Relaxed point defects in ScHf3N4 (Pm-3m)

Each is one defect in a periodic cell, named by the atoms that it adds and removes. Nearby atoms may have rearranged, and its site needn't be the most stable one. Unless it was free, the lattice is the bulk crystal's, which may come from another functional.

One interstitial Fe atom (FeHf24N32Sc8), relaxed in r2SCAN with the lattice free:
65
Lattice="9.126 -0.0524 -0.0001 -0.0524 9.126 0.0001 0 0 9.0237" pbc="T T T"
N 0.036 2.244 0.006
Hf 2.293 2.246 0.006
N 4.597 2.205 0.006
Hf 6.895 2.21 0.006
Sc 0.007 4.531 0.006
N 2.295 4.503 0.006
Sc 4.551 4.495 0.006
N 6.828 4.504 0.006
N -0.018 6.836 0.006
Hf 2.276 6.769 0.006
N 4.539 6.776 0.006
Hf 6.809 6.803 0.006
Sc -0.009 9.114 0.006
N 2.281 9.067 0.006
Sc 4.552 9.06 0.006
N 6.836 9.073 0.006
N 2.383 2.155 2.219
Hf 4.609 2.209 2.241
N 4.559 4.5 2.243
Hf 6.838 4.515 2.232
N 9.044 4.568 2.194
Hf -0.029 6.827 2.232
Hf 4.553 6.782 2.25
N 6.814 6.798 2.247
N 4.564 9.048 2.243
N -0.014 9.105 2.243
Hf 2.277 9.055 2.241
Hf 6.83 9.059 2.25
N 6.899 2.23 2.26
Hf 0.064 2.293 2.324
Hf 2.245 4.474 2.324
N 2.256 6.765 2.26
Hf 2.547 1.991 4.518
N 9.09 1.959 4.518
N 4.665 2.198 4.518
Hf 6.865 2.206 4.518
Fe 0.967 3.571 4.518
Sc 4.6 4.517 4.518
N 6.718 4.47 4.518
N 2.527 4.574 4.518
Sc 8.756 4.856 4.518
Hf 2.28 6.8 4.518
N 4.528 6.78 4.518
N 0.016 6.946 4.518
Hf 6.757 6.855 4.518
N 2.288 8.999 4.518
Sc 4.588 9.024 4.518
Sc -0.031 9.064 4.518
N 6.832 9.084 4.518
Hf 0.064 2.293 6.711
Hf 2.245 4.474 6.711
N 2.384 2.155 6.818
Hf 4.609 2.209 6.795
N 6.899 2.23 6.776
N 4.56 4.501 6.792
Hf 6.838 4.515 6.804
N 9.044 4.568 6.841
Hf -0.029 6.826 6.804
N 2.256 6.765 6.776
Hf 4.554 6.782 6.786
N 6.814 6.798 6.788
N 4.564 9.048 6.793
N -0.015 9.105 6.792
Hf 2.277 9.055 6.795
Hf 6.83 9.058 6.786
